Relaxed structures from a DFT study of interstitial H in amorphous In-Ga oxide (In:Ga = 1:2)

They can include metastable forms and reference structures, such as a clean host or a free molecule. Learned potentials proposed many of the starting structures, and made any amorphous part.

A periodic cell (Ga48HIn24O108, charge +1), relaxed in r2SCAN:
181
Lattice="13.0655 0 0 0 13.0655 0 0 0 13.0655" pbc="T T T"
O 3.495 10.676 0.004
O 11.881 0.387 0.086
O 4.27 7.667 0.109
O 7.35 8.913 0.242
Ga 1.851 10.055 0.438
O 7.525 4.089 0.498
O 12.233 8.082 0.505
Ga 7.581 2.259 0.607
O 3.835 2.598 0.699
O 9.413 1.997 0.947
O 1.255 0.748 0.955
O 11.699 5.26 1.028
O 2.837 5.655 1.091
Ga 0.63 5.187 1.179
In 3.382 0.413 1.349
O 6.61 6.556 1.323
O 11.326 11.01 1.302
O 7.909 12.166 1.393
Ga 12.802 12.302 1.433
O 1.861 8.521 1.474
Ga 3.215 3.957 1.756
Ga 3.297 7.368 1.79
O 1.325 11.275 1.822
O 11.799 2.595 1.928
O 1.378 3.658 1.882
Ga 7.548 5.16 2.006
Ga 9.534 11.281 2.019
Ga 7.263 8.475 2.065
O 5.627 9.448 2.064
O 6.649 1.751 2.179
Ga 12.89 8.041 2.259
O 4.999 12.38 2.328
Ga 10.382 1.436 2.455
H 11.761 3.378 2.534
O 8.923 9.64 2.477
O 0.592 6.397 2.598
Ga 6.752 12.979 2.64
Ga 10.907 5.737 2.7
In 0.78 1.94 2.821
O 9.216 5.129 2.774
O 11.119 7.538 2.962
O 10.079 12.762 2.968
O 12.713 0.114 3.057
Ga 4.836 10.668 3.137
O 4.203 6.942 3.245
O 2.695 1.01 3.266
O 4.145 3.639 3.352
Ga 5.869 2.885 3.474
O 7.938 7.526 3.485
O 0.138 9.304 3.544
Ga 1.564 10.486 3.476
O 6.864 4.394 3.567
Ga 9.614 8.38 3.823
O 11.841 4.605 3.853
O 3.262 10.186 3.974
O 10.11 2.056 4.187
O 7.623 12.695 4.201
In 0.562 5.735 4.578
O 12.802 2.085 4.727
In 8.277 5.624 4.717
O 5.518 1.673 4.839
O 1.667 4.016 4.756
O 5.568 10.995 4.776
Ga 13.032 0.163 4.907
In 9.577 0.207 5.002
Ga 3.934 7.001 5.003
O 10.231 9.737 4.972
O 0.864 11.415 4.978
In 3.483 0.81 5.146
Ga 11.175 3.357 5.092
Ga 3.447 4.039 5.075
In 12.155 10.246 5.117
O 9.71 7.043 5.282
O 2.101 7.095 5.263
Ga 7.158 11.471 5.56
O 9.572 4.256 5.781
O 4.423 5.358 5.884
O 11.602 12.456 5.866
O 1.435 0.621 6.017
O 4.882 8.238 5.964
O 7.511 9.609 5.994
O 6.998 6.334 6.209
O 12.571 6.426 6.216
In 4.232 10.198 6.169
O 3.284 2.622 6.312
O 8.95 11.838 6.338
Ga 6.511 1.619 6.415
O 8.414 1.536 6.529
In 0.981 2.724 6.487
Ga 6.624 8.092 6.548
O 3.735 12.347 6.56
Ga 10.763 6.756 6.695
O 12.049 3.51 6.784
O 6.84 3.569 6.801
O 12.923 9.356 6.806
In 9.312 9.833 6.95
O 6.574 12.687 6.9
In 1.408 7.923 7.006
Ga 8.682 3.341 7.063
Ga 5.883 5.138 7.147
In 1.728 11.783 7.072
O 2.498 9.792 7.332
O 1.448 4.675 7.523
O 10.387 8.23 7.782
Ga 11.617 12.352 7.814
O 5.403 1.48 7.885
Ga 12.801 5.316 7.894
Ga 5.027 12.591 8.029
Ga 3.909 2.463 8.131
O 10.952 5.608 8.121
O 5.064 10.655 8.114
In 8.47 13.007 8.084
O 10.809 10.72 8.248
O 10.54 0.655 8.301
O 3.068 7.246 8.299
Ga 11.91 9.143 8.306
O 6.942 8.316 8.353
O 0.244 12.057 8.412
O 0.39 1.956 8.479
O 4.236 4.25 8.516
Ga 2.742 5.447 8.601
O 0.219 7.108 8.613
In 11.509 2.565 8.663
O 9.522 3.274 8.716
O 3.014 1.012 8.773
O 6.404 5.692 8.847
O 8.228 11.11 8.966
In 3.212 9.082 9.442
O 7.732 1.124 9.64
Ga 7.536 7.1 9.615
In 6.511 10.055 9.568
Ga 1.538 1.328 9.729
O 12.421 4.327 9.705
O 12.692 9.363 9.932
O 5.358 12.664 9.893
Ga 10.811 5.591 9.981
O 2.457 10.968 10.05
O 9.062 6.2 10.063
Ga 8.803 2.485 10.231
In 5.67 4.463 10.326
O 2.086 5.225 10.285
In 9.733 10.633 10.342
Ga 0.307 7.672 10.383
O 8.157 8.883 10.549
In 0.396 11.29 10.461
Ga 6.173 1.091 10.618
O 4.969 2.487 10.702
O 4.854 9.443 10.718
O 11.412 11.905 10.651
O 7.567 3.614 10.931
O 0.843 0.227 11.006
O 11.839 6.84 11.016
O 1.978 8.041 11.045
O 2.033 2.616 11.095
Ga 0.725 4.14 11.064
O 10.274 1.835 11.186
In 4.024 11.699 11.244
O 6.801 6.543 11.4
O 10.44 4.677 11.714
Ga 10.646 0.077 11.755
O 9.093 12.137 11.841
In 8.44 5.275 11.927
Ga 3.635 2.224 11.959
O 4.566 5.172 11.967
In 2.744 6.309 11.992
O 10.276 9.488 12.021
O 6.126 11.303 12.058
O 12.838 2.913 12.195
Ga 8.738 8.435 12.247
O 3.733 0.404 12.341
O 6.947 1.045 12.398
O 0.795 5.477 12.448
Ga 0.44 1.242 12.468
O 0.338 10.512 12.508
Ga 7.484 12.306 12.67
Ga 5.646 6.424 12.843
Ga 11.29 6.575 12.77
In 10.941 3.095 12.935
In 5.338 9.558 12.947
O 9.457 6.895 12.978
Ga 11.753 9.793 13.016

A periodic cell (Ga48HIn24O108, charge +1), relaxed in HSE06:
181
Lattice="13.0655 0 0 0 13.0655 0 0 0 13.0655" pbc="T T T"
O 11.898 0.365 0.071
O 4.282 7.68 0.111
O 7.343 8.901 0.239
Ga 1.837 10.047 0.423
O 7.557 4.082 0.495
O 12.219 8.093 0.513
Ga 7.592 2.256 0.617
O 3.821 2.604 0.699
O 1.27 0.762 0.951
O 9.42 1.996 0.963
O 11.7 5.279 1.027
O 2.865 5.654 1.09
Ga 0.611 5.174 1.192
O 6.61 6.548 1.32
O 11.308 11.017 1.287
In 3.394 0.446 1.363
O 7.907 12.177 1.403
Ga 12.784 12.298 1.429
O 1.855 8.515 1.462
Ga 3.215 3.961 1.763
Ga 3.3 7.371 1.779
O 1.292 11.263 1.801
O 11.796 2.598 1.922
O 1.382 3.667 1.91
Ga 7.554 5.159 1.995
Ga 9.528 11.29 2.02
Ga 7.27 8.492 2.067
O 5.648 9.481 2.068
O 6.65 1.758 2.185
Ga 12.905 8.039 2.253
O 4.997 12.396 2.348
Ga 10.39 1.438 2.465
H 11.763 3.376 2.525
O 8.928 9.647 2.472
O 0.595 6.393 2.603
Ga 6.751 12.987 2.647
Ga 10.911 5.74 2.7
In 0.781 1.929 2.802
O 9.214 5.161 2.775
O 12.711 0.116 3.044
O 11.131 7.537 2.962
O 10.073 12.767 2.974
Ga 4.841 10.68 3.15
O 2.698 1.017 3.273
O 4.177 6.989 3.259
O 4.149 3.654 3.358
Ga 5.872 2.895 3.482
O 7.946 7.543 3.483
O 0.153 9.301 3.536
Ga 1.564 10.498 3.459
O 6.88 4.393 3.558
O 11.842 4.607 3.846
Ga 9.626 8.378 3.807
O 3.258 10.222 3.965
O 10.13 2.041 4.2
O 7.618 12.691 4.208
In 0.566 5.748 4.583
O 12.828 2.087 4.704
In 8.283 5.64 4.709
O 5.515 1.687 4.845
O 1.67 4.05 4.787
O 5.57 10.977 4.795
Ga 13.024 0.17 4.898
O 10.26 9.738 4.947
In 9.566 0.203 5.002
Ga 3.932 7.012 5.016
O 0.854 11.417 4.963
Ga 11.172 3.366 5.081
Ga 3.448 4.049 5.08
In 12.181 10.225 5.108
In 3.476 0.817 5.153
O 9.718 7.045 5.28
O 2.103 7.094 5.301
Ga 7.15 11.478 5.577
O 9.562 4.255 5.77
O 4.432 5.363 5.885
O 11.602 12.461 5.858
O 1.429 0.616 6.011
O 4.883 8.247 5.977
O 7.52 9.617 6.022
O 7.003 6.34 6.199
O 12.568 6.402 6.215
In 4.239 10.205 6.193
O 3.274 2.624 6.302
O 8.948 11.842 6.342
Ga 6.51 1.623 6.418
O 8.411 1.536 6.528
In 0.974 2.724 6.474
Ga 6.628 8.095 6.548
O 3.728 12.358 6.563
Ga 10.772 6.75 6.692
O 12.041 3.49 6.764
O 6.844 3.57 6.808
O 12.931 9.338 6.796
In 9.349 9.833 6.895
O 6.581 12.705 6.904
In 1.434 7.938 7.033
In 1.722 11.78 7.046
Ga 8.683 3.337 7.054
Ga 5.898 5.144 7.141
O 2.508 9.807 7.343
O 1.443 4.653 7.548
O 10.406 8.242 7.751
Ga 11.616 12.35 7.8
O 5.386 1.486 7.873
Ga 12.81 5.322 7.898
Ga 5.034 12.605 8.033
Ga 3.898 2.473 8.117
O 10.966 5.611 8.127
O 5.097 10.683 8.097
In 8.473 13.011 8.088
O 10.794 10.723 8.231
O 10.543 0.65 8.3
O 3.062 7.249 8.34
Ga 11.907 9.169 8.292
O 6.933 8.292 8.355
O 0.24 12.023 8.391
O 0.375 1.945 8.461
O 4.222 4.248 8.527
In 11.507 2.566 8.629
Ga 2.729 5.442 8.622
O 0.252 7.085 8.611
O 9.526 3.257 8.706
O 3.003 1.044 8.782
O 6.399 5.68 8.85
O 8.21 11.15 9.011
In 3.196 9.06 9.505
In 6.516 10.032 9.531
O 7.72 1.133 9.631
Ga 7.537 7.083 9.615
Ga 1.52 1.334 9.721
O 12.413 4.308 9.706
O 12.711 9.35 9.904
O 5.328 12.688 9.904
Ga 10.815 5.572 9.987
O 9.07 6.194 10.055
O 2.453 10.938 10.094
Ga 8.798 2.484 10.225
In 5.662 4.451 10.316
O 2.086 5.193 10.303
Ga 0.302 7.66 10.373
In 9.707 10.636 10.354
O 8.156 8.889 10.537
In 0.39 11.283 10.453
Ga 6.172 1.095 10.625
O 11.398 11.88 10.648
O 4.971 2.49 10.734
O 4.871 9.462 10.705
O 7.563 3.625 10.908
O 0.823 0.221 10.985
O 11.855 6.811 11.026
O 2.009 2.587 11.121
Ga 0.709 4.127 11.075
O 1.97 7.999 11.056
O 10.241 1.809 11.203
In 4.029 11.697 11.257
O 6.832 6.564 11.407
O 10.421 4.644 11.706
Ga 10.648 0.058 11.754
O 4.587 5.212 11.938
In 8.441 5.267 11.913
O 9.097 12.121 11.872
Ga 3.624 2.204 11.962
In 2.743 6.278 12
O 10.269 9.474 12.009
O 6.102 11.327 12.105
O 12.82 2.893 12.196
Ga 8.723 8.426 12.232
O 3.726 0.393 12.365
O 6.965 1.052 12.399
Ga 0.454 1.233 12.458
O 0.814 5.444 12.469
O 0.325 10.486 12.488
Ga 7.483 12.312 12.68
Ga 5.66 6.45 12.832
Ga 11.287 6.594 12.778
In 10.925 3.066 12.914
O 9.456 6.889 12.95
In 5.339 9.572 12.96
Ga 11.737 9.796 13.009
O 3.483 10.648 13.053

A periodic cell (Ga48HIn24O108, charge -1), relaxed in r2SCAN:
181
Lattice="13.0655 0 0 0 13.0655 0 0 0 13.0655" pbc="T T T"
O 11.903 0.248 0.03
O 4.329 7.633 0.125
O 7.385 8.906 0.261
H 9.509 4.312 0.38
Ga 1.882 10.062 0.444
O 12.33 8.21 0.52
Ga 7.442 2.24 0.613
O 7.08 4.034 0.561
O 3.78 2.59 0.698
O 1.182 0.787 0.925
O 9.201 1.81 0.926
O 11.768 5.394 0.964
O 2.891 5.659 1.117
Ga 0.638 5.226 1.173
O 11.322 11.014 1.332
In 3.28 0.44 1.393
O 6.673 6.568 1.385
O 7.816 12.09 1.432
Ga 12.82 12.315 1.423
O 1.938 8.562 1.514
O 11.687 2.498 1.745
Ga 3.194 3.943 1.777
Ga 3.338 7.371 1.808
O 1.385 11.31 1.822
O 1.358 3.707 1.898
Ga 7.511 5.066 2.014
Ga 9.511 11.302 2.034
Ga 7.273 8.453 2.083
O 5.638 9.442 2.062
O 6.529 1.708 2.205
Ga 12.862 8.058 2.307
Ga 10.304 1.503 2.391
O 4.924 12.373 2.379
O 8.95 9.635 2.471
Ga 10.913 5.662 2.64
O 0.648 6.452 2.595
In 0.492 2.03 2.689
Ga 6.694 12.961 2.666
O 9.181 5.178 2.778
O 11.104 7.507 2.915
O 10.05 12.792 2.954
O 12.727 0.059 3.071
Ga 4.841 10.646 3.147
O 2.576 1.078 3.264
O 4.254 6.97 3.269
O 4.138 3.658 3.371
Ga 5.848 2.881 3.493
O 0.134 9.347 3.548
Ga 1.592 10.495 3.472
O 6.872 4.37 3.629
O 7.928 7.593 3.569
Ga 9.644 8.391 3.816
O 11.846 4.739 3.932
O 3.277 10.158 4.002
O 10.086 2.082 4.17
O 7.597 12.701 4.218
In 0.566 5.785 4.577
O 12.779 2.108 4.707
In 8.282 5.682 4.718
O 1.673 4.076 4.771
O 5.601 10.955 4.784
Ga 0.009 0.194 4.881
O 5.486 1.671 4.86
In 9.571 0.232 4.968
Ga 11.183 3.386 5.025
Ga 3.956 7.028 5.021
O 10.266 9.763 4.954
O 0.928 11.432 4.986
In 3.44 0.841 5.099
Ga 3.448 4.073 5.09
In 12.181 10.318 5.127
O 2.124 7.145 5.257
O 9.731 7.092 5.303
Ga 7.164 11.49 5.594
O 9.566 4.282 5.74
O 4.436 5.383 5.902
O 11.646 12.46 5.851
O 1.431 0.655 6.028
O 4.901 8.257 5.995
O 7.521 9.636 6.08
O 12.625 6.51 6.241
In 4.234 10.216 6.177
O 3.28 2.641 6.311
O 7.02 6.352 6.261
O 8.969 11.881 6.344
Ga 6.495 1.618 6.418
In 0.978 2.768 6.448
O 8.394 1.539 6.488
O 3.748 12.38 6.533
Ga 6.634 8.11 6.608
O 12.07 3.572 6.741
Ga 10.808 6.804 6.691
O 6.826 3.575 6.795
O 12.934 9.393 6.812
In 9.366 9.873 6.923
O 6.579 12.703 6.925
Ga 8.676 3.34 6.994
In 1.41 7.946 7.006
In 1.752 11.822 7.079
Ga 5.894 5.143 7.178
O 2.503 9.819 7.347
O 1.496 4.722 7.49
O 10.417 8.267 7.793
Ga 11.643 12.382 7.795
O 5.407 1.5 7.906
Ga 12.844 5.341 7.902
Ga 5.024 12.62 8.04
In 8.505 0.013 8.112
Ga 3.9 2.469 8.126
O 10.972 5.631 8.094
O 5.048 10.691 8.126
O 10.829 10.753 8.237
O 10.583 0.694 8.266
O 3.082 7.275 8.293
Ga 11.934 9.187 8.324
O 0.393 1.954 8.422
O 6.871 8.322 8.425
O 0.256 12.052 8.416
O 4.259 4.254 8.507
In 11.531 2.634 8.62
O 9.527 3.261 8.613
Ga 2.774 5.471 8.595
O 0.242 7.128 8.63
O 3.007 1.008 8.764
O 6.41 5.686 8.893
O 8.229 11.171 8.976
In 3.211 9.101 9.453
O 12.543 4.357 9.618
In 6.506 10.116 9.586
O 7.822 1.243 9.656
Ga 1.521 1.356 9.708
Ga 7.5 7.108 9.671
Ga 10.764 5.599 9.923
O 5.398 12.69 9.9
O 12.716 9.356 9.957
O 9.091 6.374 10.125
O 2.471 10.993 10.068
Ga 8.948 2.663 10.283
O 2.143 5.25 10.281
In 5.677 4.424 10.351
Ga 0.32 7.652 10.4
In 9.7 10.595 10.356
In 0.401 11.315 10.473
Ga 6.248 1.137 10.589
O 8.136 8.968 10.577
O 4.946 2.458 10.7
O 4.861 9.417 10.707
O 11.387 11.824 10.682
O 0.794 0.271 10.973
O 7.527 3.607 10.979
Ga 0.75 4.156 11.047
O 2.041 2.639 11.057
O 10.229 4.232 11.074
O 11.875 6.744 11.05
O 1.987 8.047 11.065
O 10.259 1.709 11.24
In 4.053 11.719 11.262
O 6.905 6.559 11.498
Ga 10.599 0 11.787
O 9.075 12.021 11.928
Ga 3.613 2.189 11.96
O 4.604 5.188 11.964
In 8.537 5.202 11.982
In 2.802 6.318 11.999
O 10.333 9.399 11.996
O 6.13 11.264 12.031
O 12.771 2.954 12.129
Ga 8.734 8.397 12.229
O 3.658 0.38 12.379
O 6.852 0.991 12.403
Ga 0.323 1.268 12.444
O 0.883 5.475 12.444
O 0.373 10.565 12.522
Ga 7.453 12.291 12.701
Ga 11.371 6.795 12.827
In 10.828 3.127 12.921
Ga 5.713 6.363 12.901
O 9.534 6.886 12.942
In 5.364 9.52 12.933
Ga 11.758 9.893 12.996
O 3.527 10.637 13.042

A periodic cell (Ga48HIn24O108, charge -1), relaxed in HSE06:
181
Lattice="13.0655 0 0 0 13.0655 0 0 0 13.0655" pbc="T T T"
O 11.924 0.23 0.014
O 4.338 7.654 0.126
O 7.378 8.9 0.259
H 9.559 4.301 0.372
Ga 1.864 10.053 0.429
O 7.142 4.036 0.548
O 12.307 8.213 0.529
Ga 7.458 2.238 0.629
O 3.769 2.598 0.696
O 1.197 0.8 0.922
O 9.204 1.8 0.959
O 11.775 5.418 0.979
O 2.917 5.658 1.108
Ga 0.625 5.219 1.188
O 11.303 11.021 1.315
In 3.293 0.467 1.404
O 6.668 6.569 1.383
O 7.82 12.105 1.445
Ga 12.805 12.309 1.421
O 1.927 8.554 1.498
O 11.693 2.474 1.737
Ga 3.192 3.947 1.782
Ga 3.338 7.375 1.796
O 1.35 11.292 1.803
O 1.361 3.716 1.924
Ga 7.518 5.078 2.005
Ga 9.506 11.307 2.038
Ga 7.279 8.467 2.084
O 5.657 9.47 2.073
O 6.525 1.718 2.212
Ga 12.873 8.056 2.301
Ga 10.315 1.494 2.408
O 4.928 12.382 2.392
O 8.949 9.641 2.477
Ga 10.915 5.671 2.646
O 0.655 6.452 2.604
In 0.494 2.021 2.669
Ga 6.694 12.971 2.673
O 9.183 5.199 2.775
O 11.114 7.511 2.92
O 10.051 12.785 2.973
O 12.735 0.058 3.062
Ga 4.846 10.658 3.163
O 2.591 1.071 3.271
O 4.223 7.004 3.278
O 4.139 3.671 3.375
Ga 5.849 2.893 3.5
O 0.143 9.345 3.543
Ga 1.59 10.503 3.457
O 6.883 4.374 3.615
O 7.939 7.598 3.562
Ga 9.653 8.389 3.806
O 11.847 4.748 3.933
O 3.273 10.187 3.993
O 10.108 2.064 4.185
O 7.588 12.7 4.227
In 0.568 5.795 4.584
O 12.801 2.111 4.684
In 8.291 5.69 4.711
O 1.674 4.103 4.798
O 5.598 10.946 4.806
Ga 0.002 0.2 4.872
O 5.482 1.688 4.867
O 10.293 9.76 4.939
In 9.555 0.227 4.971
Ga 11.186 3.389 5.015
Ga 3.952 7.037 5.03
O 0.922 11.432 4.976
In 3.435 0.844 5.108
Ga 3.448 4.08 5.094
In 12.203 10.306 5.123
O 2.126 7.141 5.294
O 9.74 7.089 5.301
Ga 7.155 11.497 5.611
O 9.556 4.274 5.724
O 11.652 12.455 5.844
O 4.444 5.386 5.9
O 1.425 0.651 6.021
O 4.903 8.265 6.001
O 7.532 9.643 6.099
O 7.024 6.359 6.247
O 12.629 6.497 6.244
In 4.237 10.221 6.197
O 3.27 2.642 6.3
O 8.965 11.884 6.349
Ga 6.493 1.622 6.422
In 0.973 2.766 6.436
O 8.389 1.538 6.488
O 3.736 12.388 6.54
Ga 6.638 8.114 6.601
O 12.066 3.553 6.721
Ga 10.822 6.803 6.687
O 6.831 3.578 6.803
O 12.941 9.382 6.806
In 9.395 9.874 6.878
O 6.584 12.721 6.931
Ga 8.677 3.335 6.983
In 1.427 7.957 7.029
In 1.741 11.816 7.053
Ga 5.907 5.151 7.168
O 2.511 9.829 7.356
O 1.494 4.701 7.513
O 10.433 8.278 7.764
Ga 11.641 12.38 7.783
O 5.39 1.505 7.894
Ga 12.855 5.345 7.91
Ga 5.03 12.631 8.043
In 8.509 0.018 8.119
Ga 3.887 2.477 8.109
O 10.986 5.633 8.092
O 5.08 10.714 8.106
O 10.814 10.759 8.218
O 10.586 0.688 8.266
O 3.075 7.278 8.332
Ga 11.928 9.217 8.311
O 0.38 1.948 8.409
O 6.869 8.303 8.419
O 0.253 12.026 8.399
O 4.245 4.251 8.514
In 11.53 2.637 8.586
O 9.533 3.242 8.597
Ga 2.76 5.468 8.616
O 0.274 7.103 8.632
O 2.996 1.04 8.772
O 6.398 5.682 8.894
O 8.211 11.213 9.023
In 3.193 9.081 9.51
In 6.51 10.093 9.546
O 7.808 1.255 9.647
O 12.537 4.343 9.616
Ga 1.503 1.36 9.701
Ga 7.502 7.091 9.661
Ga 10.764 5.585 9.918
O 12.731 9.345 9.93
O 5.369 12.71 9.91
O 9.098 6.372 10.105
O 2.464 10.965 10.107
Ga 8.945 2.667 10.273
In 5.662 4.407 10.332
O 2.148 5.212 10.301
Ga 0.31 7.642 10.392
In 9.667 10.601 10.38
In 0.392 11.308 10.467
Ga 6.247 1.137 10.599
O 8.134 8.98 10.563
O 4.949 2.459 10.732
O 4.872 9.449 10.696
O 11.37 11.803 10.68
O 7.521 3.632 10.942
O 0.78 0.261 10.955
O 10.212 4.211 11.049
O 2.015 2.608 11.086
Ga 0.733 4.141 11.057
O 11.882 6.724 11.056
O 1.977 8.006 11.073
O 10.217 1.692 11.268
In 4.055 11.714 11.273
O 6.957 6.609 11.511
Ga 10.602 13.053 11.788
O 4.639 5.247 11.926
Ga 3.601 2.168 11.963
In 8.542 5.19 11.961
In 2.799 6.288 12.006
O 10.313 9.384 11.994
O 9.078 12.015 11.958
O 12.749 2.931 12.121
O 6.104 11.293 12.084
Ga 8.705 8.369 12.208
O 3.659 0.369 12.401
O 6.874 1.002 12.405
Ga 0.34 1.259 12.434
O 0.895 5.44 12.463
O 0.355 10.533 12.499
Ga 7.454 12.3 12.715
Ga 11.363 6.796 12.829
In 10.815 3.087 12.913
Ga 5.733 6.412 12.882
O 9.529 6.867 12.916
In 5.362 9.544 12.955
Ga 11.736 9.887 12.99
O 3.51 10.615 13.03

A periodic cell (Ga48HIn24O108, charge +1), relaxed in r2SCAN:
181
Lattice="13.0655 0 0 0 13.0655 0 0 0 13.0655" pbc="T T T"
O 11.899 0.307 0.012
O 4.263 7.639 0.112
O 7.375 8.948 0.245
Ga 1.896 10.009 0.441
O 7.395 4.146 0.478
O 12.239 8.081 0.497
Ga 7.479 2.309 0.569
H 11.769 1.062 0.694
O 3.839 2.558 0.731
O 1.209 0.688 0.91
O 9.292 2.1 0.916
O 11.683 5.23 1.017
O 2.822 5.612 1.096
Ga 0.619 5.172 1.183
O 6.618 6.597 1.328
O 11.382 11.017 1.349
In 3.334 0.376 1.403
O 7.908 12.182 1.388
Ga 12.946 12.214 1.438
O 1.859 8.477 1.464
O 11.764 2.224 1.659
O 1.342 3.61 1.827
Ga 3.183 3.908 1.775
Ga 3.296 7.329 1.789
O 1.498 11.26 1.848
Ga 7.531 5.181 2.009
Ga 9.562 11.327 2.04
Ga 7.284 8.491 2.06
O 5.642 9.445 2.058
O 6.605 1.764 2.169
Ga 12.891 8.029 2.258
Ga 10.235 1.571 2.446
O 4.985 12.375 2.358
O 8.956 9.674 2.476
O 0.589 6.382 2.595
Ga 6.743 12.994 2.633
Ga 10.925 5.687 2.716
In 0.586 1.956 2.765
O 9.213 5.119 2.755
O 11.126 7.513 2.938
O 10.074 12.848 2.939
Ga 4.86 10.651 3.148
O 12.819 13.047 3.078
O 4.2 6.915 3.248
O 2.614 1.054 3.263
O 4.13 3.646 3.364
Ga 5.857 2.899 3.478
O 7.965 7.543 3.473
O 0.15 9.32 3.521
Ga 1.615 10.455 3.511
O 6.854 4.411 3.571
Ga 9.646 8.389 3.804
O 11.851 4.691 3.952
O 3.306 10.12 4.004
O 10.042 2.123 4.193
O 7.628 12.715 4.191
In 0.559 5.765 4.6
O 12.746 2.061 4.713
In 8.291 5.64 4.709
O 5.505 1.683 4.84
O 1.652 4.035 4.76
O 5.594 10.985 4.782
Ga 0.004 0.144 4.906
In 9.597 0.229 4.981
Ga 3.939 7.011 5.005
O 10.268 9.743 4.961
O 0.93 11.379 5.019
In 3.45 0.823 5.12
Ga 11.171 3.381 5.075
Ga 3.433 4.052 5.079
In 12.19 10.25 5.124
O 2.107 7.122 5.269
O 9.715 7.069 5.278
Ga 7.177 11.485 5.553
O 9.57 4.29 5.792
O 4.418 5.364 5.891
O 11.632 12.441 5.865
O 1.425 0.631 6.04
O 4.898 8.234 5.971
O 7.534 9.622 6.002
O 7.013 6.345 6.208
O 12.59 6.486 6.248
In 4.247 10.194 6.172
O 3.267 2.627 6.308
O 8.973 11.86 6.318
Ga 6.513 1.623 6.406
O 8.421 1.552 6.527
In 0.962 2.739 6.463
Ga 6.644 8.105 6.548
O 3.736 12.354 6.54
Ga 10.765 6.778 6.689
O 12.044 3.522 6.78
O 6.834 3.575 6.8
O 12.954 9.387 6.837
In 9.344 9.856 6.932
O 6.59 12.702 6.889
In 1.414 7.918 7.029
Ga 8.678 3.358 7.055
Ga 5.889 5.152 7.133
In 1.744 11.76 7.083
O 2.529 9.775 7.367
O 1.434 4.698 7.517
O 10.398 8.25 7.785
Ga 11.644 12.361 7.812
O 5.407 1.483 7.883
Ga 12.792 5.339 7.9
Ga 5.036 12.596 8.009
Ga 3.905 2.457 8.109
O 10.94 5.629 8.113
O 5.087 10.674 8.099
In 8.489 13.025 8.07
O 10.83 10.735 8.248
O 10.564 0.666 8.303
O 3.058 7.22 8.333
Ga 11.921 9.149 8.321
O 6.927 8.326 8.359
O 0.274 12.094 8.431
O 0.406 2.021 8.492
O 4.223 4.234 8.521
Ga 2.73 5.423 8.617
O 0.217 7.123 8.646
In 11.505 2.587 8.66
O 9.516 3.294 8.71
O 3.028 1.004 8.775
O 6.379 5.698 8.845
O 8.242 11.127 8.946
In 3.214 9.058 9.463
O 7.741 1.141 9.627
Ga 7.506 7.108 9.614
In 6.523 10.078 9.561
Ga 1.525 1.27 9.684
O 12.397 4.363 9.696
O 5.354 12.661 9.882
Ga 10.784 5.62 9.97
O 12.679 9.372 9.966
O 9.033 6.212 10.053
O 2.455 10.941 10.079
Ga 8.794 2.517 10.226
In 5.645 4.453 10.311
O 2.117 5.113 10.312
In 9.73 10.637 10.339
Ga 0.289 7.681 10.415
O 8.179 8.912 10.544
In 0.396 11.28 10.484
Ga 6.177 1.086 10.588
O 11.408 11.911 10.645
O 4.956 2.47 10.703
O 4.873 9.425 10.702
O 7.546 3.627 10.932
O 0.807 0.209 10.97
O 11.811 6.857 11.021
Ga 0.671 4.153 11.064
O 1.972 8.006 11.065
O 10.267 1.888 11.182
O 2 2.49 11.233
In 4.043 11.682 11.247
O 6.785 6.583 11.402
Ga 10.61 0.128 11.656
O 10.408 4.71 11.7
O 9.074 12.176 11.805
In 8.409 5.3 11.925
Ga 3.684 2.171 11.997
O 4.572 5.153 11.972
In 2.74 6.268 12.002
O 10.279 9.526 12.047
O 6.142 11.289 12.038
O 12.783 2.903 12.127
Ga 8.748 8.458 12.244
O 3.708 0.353 12.388
O 6.894 1.047 12.383
Ga 0.677 1.37 12.373
O 0.768 5.484 12.447
O 0.35 10.562 12.586
Ga 7.477 12.319 12.667
Ga 11.274 6.585 12.778
Ga 5.646 6.402 12.855
In 5.362 9.528 12.932
In 10.93 3.208 12.991
O 9.445 6.91 12.978
Ga 11.754 9.803 13.05
O 3.526 10.615 13.037
